Relaxed crystal structures

SeBr4 (I-43m), relaxed in r2SCAN+D4:
{"group": "I-43m", "cell": {"a": 10.846}, "sites": [["Se", "8c", 0.1412, 0.1412, 0.1412], ["Br", "8c", 0.8754, 0.8754, 0.8754], ["Br", "24g", 0.1275, 0.1275, 0.361]]}

TiNb2Br6 (P-1), relaxed in r2SCAN+D4:
{"group": "P-1", "cell": {"a": 8.17, "b": 8.157, "c": 8.485, "alpha": 107.52, "beta": 106.72, "gamma": 106.85}, "sites": [["Nb", "2i", 0.2694, 0.089, 0.0301], ["Nb", "2i", 0.0281, 0.2692, 0.0887], ["Ti", "2i", 0.0824, 0.0249, 0.253], ["Br", "2i", 0.3769, 0.4529, 0.1519], ["Br", "2i", 0.1398, 0.3642, 0.4347], ["Br", "2i", 0.4364, 0.1386, 0.3635], ["Br", "2i", 0.3123, 0.7692, 0.9212], ["Br", "2i", 0.927, 0.3092, 0.7815], ["Br", "2i", 0.7747, 0.9199, 0.2932]]}

ZrNb2Br6 (P-1), no spin, relaxed in r2SCAN+D4:
{"group": "P-1", "cell": {"a": 8.314, "b": 8.379, "c": 8.309, "alpha": 106.81, "beta": 107.27, "gamma": 107.05}, "sites": [["Nb", "2i", 0.2654, 0.0872, 0.0277], ["Nb", "2i", 0.0269, 0.2605, 0.0857], ["Zr", "2i", 0.0959, 0.03, 0.2877], ["Br", "2i", 0.3703, 0.4417, 0.143], ["Br", "2i", 0.1452, 0.3757, 0.4445], ["Br", "2i", 0.454, 0.1485, 0.3704], ["Br", "2i", 0.3094, 0.7763, 0.9241], ["Br", "2i", 0.923, 0.3131, 0.7779], ["Br", "2i", 0.7642, 0.9178, 0.3073]]}

NbBr4 (Fdd2), relaxed in r2SCAN+D4:
{"group": "Fdd2", "cell": {"a": 12.672, "b": 23.296, "c": 7.796}, "sites": [["Nb", "16b", -0.0753, 0.055, 0.0066], ["Br", "16b", -0.1603, 0.1249, -0.2638], ["Br", "16b", -0.1504, 0.1233, 0.2201], ["Br", "16b", -0.2382, 0.0013, -0.0164], ["Br", "8a", 0, 0, 0.2586], ["Br", "8a", 0, 0, 0.7415]]}

TiNb2Br6 (P1), relaxed in r2SCAN+D4:
{"group": "P1", "cell": {"a": 8.163, "b": 8.319, "c": 8.297, "alpha": 107.06, "beta": 106.75, "gamma": 107.22}, "sites": [["Nb", "1a", 0.2694, 0.088, 0.03], ["Nb", "1a", 0.7289, 0.9097, 0.9719], ["Ti", "1a", 0.0256, 0.2566, 0.0865], ["Nb", "1a", 0.9724, 0.7367, 0.9149], ["Ti", "1a", 0.0846, 0.0282, 0.262], ["Nb", "1a", 0.9124, 0.971, 0.7356], ["Br", "1a", 0.3654, 0.4414, 0.1455], ["Br", "1a", 0.625, 0.5539, 0.8551], ["Br", "1a", 0.1363, 0.3604, 0.4337], ["Br", "1a", 0.857, 0.6302, 0.559], ["Br", "1a", 0.4405, 0.1429, 0.3712], ["Br", "1a", 0.5506, 0.8512, 0.6289], ["Br", "1a", 0.3118, 0.7738, 0.9253], ["Br", "1a", 0.6901, 0.2235, 0.077], ["Br", "1a", 0.9234, 0.3047, 0.7834], ["Br", "1a", 0.0769, 0.7047, 0.2288], ["Br", "1a", 0.7749, 0.9221, 0.3082], ["Br", "1a", 0.2313, 0.0796, 0.6995]]}

TiNb2Br6 (P1), relaxed in r2SCAN+rVV10:
{"group": "P1", "cell": {"a": 8.12, "b": 8.239, "c": 8.228, "alpha": 107.11, "beta": 106.85, "gamma": 107.27}, "sites": [["Nb", "1a", 0.2706, 0.0884, 0.03], ["Nb", "1a", 0.7276, 0.9088, 0.9712], ["Ti", "1a", 0.0266, 0.26, 0.0877], ["Nb", "1a", 0.9713, 0.7328, 0.9132], ["Ti", "1a", 0.0858, 0.0286, 0.2646], ["Nb", "1a", 0.9111, 0.9701, 0.7324], ["Br", "1a", 0.3683, 0.4454, 0.1471], ["Br", "1a", 0.6219, 0.5496, 0.8529], ["Br", "1a", 0.1388, 0.3641, 0.4379], ["Br", "1a", 0.8542, 0.6258, 0.5543], ["Br", "1a", 0.4436, 0.144, 0.374], ["Br", "1a", 0.5475, 0.8495, 0.6255], ["Br", "1a", 0.3126, 0.7713, 0.9238], ["Br", "1a", 0.6891, 0.2257, 0.0778], ["Br", "1a", 0.9231, 0.3077, 0.7813], ["Br", "1a", 0.0771, 0.7012, 0.2301], ["Br", "1a", 0.774, 0.9215, 0.3107], ["Br", "1a", 0.2321, 0.0796, 0.6966]]}

Nb3SeBr5 (P-1), no spin, relaxed in r2SCAN+D4:
{"group": "P-1", "cell": {"a": 8.34, "b": 8.307, "c": 7.951, "alpha": 106.35, "beta": 107.06, "gamma": 107.33}, "sites": [["Nb", "2i", 0.2616, 0.0861, 0.0162], ["Nb", "2i", 0.0275, 0.2633, 0.0866], ["Nb", "2i", 0.0888, 0.0292, 0.2889], ["Br", "2i", 0.3655, 0.4416, 0.1388], ["Br", "2i", 0.1514, 0.3748, 0.4546], ["Br", "2i", 0.4451, 0.1449, 0.3729], ["Br", "2i", 0.3019, 0.7733, 0.9182], ["Br", "2i", 0.9177, 0.3079, 0.7667], ["Se", "2i", 0.7826, 0.9276, 0.3178]]}

Nb3Br7 (I4/mmm), relaxed in r2SCAN+D4:
{"group": "I4/mmm", "cell": {"a": 10.055, "c": 11.436}, "sites": [["Nb", "8i", 0.2142, 0, 0], ["Nb", "4e", 0, 0, 0.1626], ["Br", "8h", 0.2553, 0.2553, 0], ["Br", "16n", 0, 0.2474, 0.2265], ["Br", "4c", 0, 0.5, 0]]}

TaNb2Br7 (I4/mmm), no spin, relaxed in r2SCAN+D4:
{"group": "I4/mmm", "cell": {"a": 10.034, "c": 11.474}, "sites": [["Nb", "8i", 0.214, 0, 0], ["Ta", "4e", 0, 0, 0.1605], ["Br", "8h", 0.2562, 0.2562, 0], ["Br", "16n", 0, 0.2458, 0.2271], ["Br", "4c", 0, 0.5, 0]]}

TiNb2Br7 (I4/mmm), relaxed in r2SCAN+D4:
{"group": "I4/mmm", "cell": {"a": 10.027, "c": 11.266}, "sites": [["Nb", "8i", 0.2161, 0, 0], ["Ti", "4e", 0, 0, 0.1709], ["Br", "8h", 0.2547, 0.2547, 0], ["Br", "16n", 0, 0.2443, 0.2287], ["Br", "4c", 0, 0.5, 0]]}

Ta2NbBr7 (I4/mmm), relaxed in r2SCAN+D4:
{"group": "I4/mmm", "cell": {"a": 10.017, "c": 11.549}, "sites": [["Ta", "8i", 0.2094, 0, 0], ["Nb", "4e", 0, 0, 0.1665], ["Br", "8h", 0.2551, 0.2551, 0], ["Br", "16n", 0, 0.2504, 0.2232], ["Br", "4c", 0, 0.5, 0]]}

HfNb2Br6 (P1), no spin, relaxed in r2SCAN+D4:
{"group": "P1", "cell": {"a": 8.301, "b": 8.328, "c": 8.293, "alpha": 106.88, "beta": 107.06, "gamma": 107.04}, "sites": [["Nb", "1a", 0.2694, 0.088, 0.03], ["Nb", "1a", 0.7354, 0.9119, 0.9751], ["Hf", "1a", 0.0317, 0.279, 0.0959], ["Nb", "1a", 0.9757, 0.7378, 0.9145], ["Hf", "1a", 0.0951, 0.0326, 0.2846], ["Nb", "1a", 0.9143, 0.9719, 0.7365], ["Br", "1a", 0.3775, 0.4463, 0.1461], ["Br", "1a", 0.6338, 0.5568, 0.8588], ["Br", "1a", 0.15, 0.3797, 0.4574], ["Br", "1a", 0.857, 0.6315, 0.5586], ["Br", "1a", 0.4528, 0.146, 0.3753], ["Br", "1a", 0.5576, 0.8559, 0.6325], ["Br", "1a", 0.3107, 0.7742, 0.9255], ["Br", "1a", 0.6867, 0.2226, 0.0781], ["Br", "1a", 0.9215, 0.3058, 0.772], ["Br", "1a", 0.0797, 0.6888, 0.2264], ["Br", "1a", 0.771, 0.9185, 0.3122], ["Br", "1a", 0.2277, 0.077, 0.6908]]}

Ti2NbBr6 (P-1), relaxed in r2SCAN+rVV10:
{"group": "P-1", "cell": {"a": 8.07, "b": 8.234, "c": 8.244, "alpha": 107.4, "beta": 106.83, "gamma": 107.56}, "sites": [["Nb", "2i", 0.2816, 0.0943, 0.0321], ["Ti", "2i", 0.03, 0.2685, 0.0891], ["Ti", "2i", 0.0889, 0.0301, 0.2691], ["Br", "2i", 0.3743, 0.4501, 0.1491], ["Br", "2i", 0.1411, 0.3669, 0.4382], ["Br", "2i", 0.4479, 0.1475, 0.3747], ["Br", "2i", 0.3101, 0.7726, 0.9231], ["Br", "2i", 0.9248, 0.3003, 0.7791], ["Br", "2i", 0.7721, 0.9221, 0.3037]]}
